Crystal record: HfPdCuSn2 (I-4m2)

This crystal was derived from HfPdCuSi2 (I-4m2; itself a constructed crystal) by replacing Si by Sn.

Structure relaxed by r2SCAN in our DFT code. Relaxed separately: the hybrid HSE06 (our DFT code), PBEsol (our DFT code) and the machine-learned potential PET-OMat-S.

Computing times, on virtual CPUs of a shared AMD EPYC server
Method | k-points | One run
r2SCAN (our DFT code) | 10×10×10 | 83 s on 1 CPU
r2SCAN (VASP) | 10×10×10 | not given
PBEsol (our DFT code) | 10×10×10 | 69 s on 1 CPU
r2SCAN+SOC (our DFT code) | 10×10×10 | 89 s on 2 CPUs
HSE06 (our DFT code) | 8×8×8 | 79 s on 6 CPUs
HSE12s+SOC (our DFT code) | 8×8×8 | 3.6 min on 16 CPUs
PET-OMat-S | n/a | under 1 s on 1 CPU
One run is the wall time to compute the 5-atom cell from scratch, at fixed geometry with those k-points, plus any analysis of its bands, orbitals and charges, which differs between methods.

A machine-learned potential finds that this structure, once disturbed, distorts and gains at least 127 meV per atom. HSE06 tends to make a metal's bands too wide and its moments too large, so a GGA is often nearer to measurement. The density of states is a broadened average over interpolated bands, and can be 20% or more from the value at the Fermi level itself.

data_HfPdCuSn2
_symmetry_space_group_name_H-M 'I-4m2'
_symmetry_Int_Tables_number 119
_cell_length_a 3.95
_cell_length_b 3.95
_cell_length_c 12.346
_cell_angle_alpha 90
_cell_angle_beta 90
_cell_angle_gamma 90
loop_
_atom_site_label
_atom_site_fract_x
_atom_site_fract_y
_atom_site_fract_z
Sn1 0 0 0.3888
Cu1 0.5 0 0.25
Pd1 0 0.5 0.25
Hf1 0 0 0

Property | r2SCAN | HSE06 | PBEsol | PET-OMat-S
Formation energy (eV/atom) | −0.110 | −0.222 | −0.152 | −0.105
Volume per atom (Å³) | 19.26 | 19.32 | 18.88 | 19.69
Density of states at E_F (states/eV per atom) | 0.35 | 0.29 | 0.37 | n/a
Highest phonon at Γ (cm⁻¹) | 232 | 235 | 235 | 213

It has no band gap in r2SCAN. It has none in HSE06 or HSE12s+SOC either.

At 0 K, r2SCAN finds no imaginary vibration at the zone centre, though PBEsol finds it unstable against strain.